Computed properties of RbYLuF7 (Amm2)

RbYLuF7 was modelled from CsSc2F7 (Cmmm; itself a constructed crystal) by replacing 50% of the Sc by Lu in an ordered pattern, then replacing Sc by Y, then replacing Cs by Rb.

How was it computed?
Structure relaxed by r2SCAN in our DFT code. Also run on that structure: the hybrid HSE06 (our DFT code). Relaxed separately: PBEsol (our DFT code).

Computing times, on virtual CPUs of a shared AMD EPYC server
Method | k-points | One run
r2SCAN (our DFT code) | 4×4×6 | 59 s on 1 CPU
PBEsol (our DFT code) | 4×4×6 | 34 s on 1 CPU
r2SCAN+D3(BJ) (our DFT code) | 4×4×6 | 50 s on 1 CPU
HSE06 (our DFT code) | 3×3×3 | 57 s on 1 CPU
HSE12 (VASP) | 3×3×3 | not given
HSE06+BSE (VASP) | 3×3×4 | not given
One run is the wall time to compute the 10-atom cell from scratch, at fixed geometry with those k-points, plus any analysis of its bands, orbitals and charges, which differs between methods. The time of a method with +BSE in its name includes its semilocal bands and screening, but not the run whose gap it borrows.

What does the calculation predict?
Property | r2SCAN | HSE06 | PBEsol
Band gap (eV) | 6.81 | 8.76 | 6.25
Formation energy (eV/atom) | −4.168 | n/a | −3.866
Volume per atom (Å³) | 16.78 | n/a | 16.66
Mean static permittivity | 8.3 | n/a | 9.4
Bulk modulus (GPa) | n/a | n/a | 62
Harmonic-mean electron mass (m_e) | 0.569 | n/a | 0.553

In r2SCAN the gap is nearly direct; the valence edge is mainly Lu f and F p.

What is known of its stability?
At 0 K, r2SCAN finds no imaginary vibration at the zone centre, though the machine-learned potential PET-MAD-S 1.6+D3(BJ) finds it unstable, with imaginary vibration in a supercell of 80 atoms (down to 66i cm⁻¹).

Where are the atoms?
data_RbYLuF7
_symmetry_space_group_name_H-M 'Amm2'
_symmetry_Int_Tables_number 38
_cell_length_a 4.312
_cell_length_b 6.934
_cell_length_c 11.225
_cell_angle_alpha 90
_cell_angle_beta 90
_cell_angle_gamma 90
loop_
_atom_site_label
_atom_site_fract_x
_atom_site_fract_y
_atom_site_fract_z
F1 0.5 0 0.5024
F2 0 0 0.7056
F3 0 0 0.2901
F4 0.5 0.3136 0.3548
F5 0.5 0.1924 0.1449
Lu1 0.5 0 0.6942
Y1 0.5 0 0.3074
Rb1 0 0 0.0008

Y has 7 F at 2.16 to 2.26 Å; Lu has 7 F at 2.15 to 2.22 Å.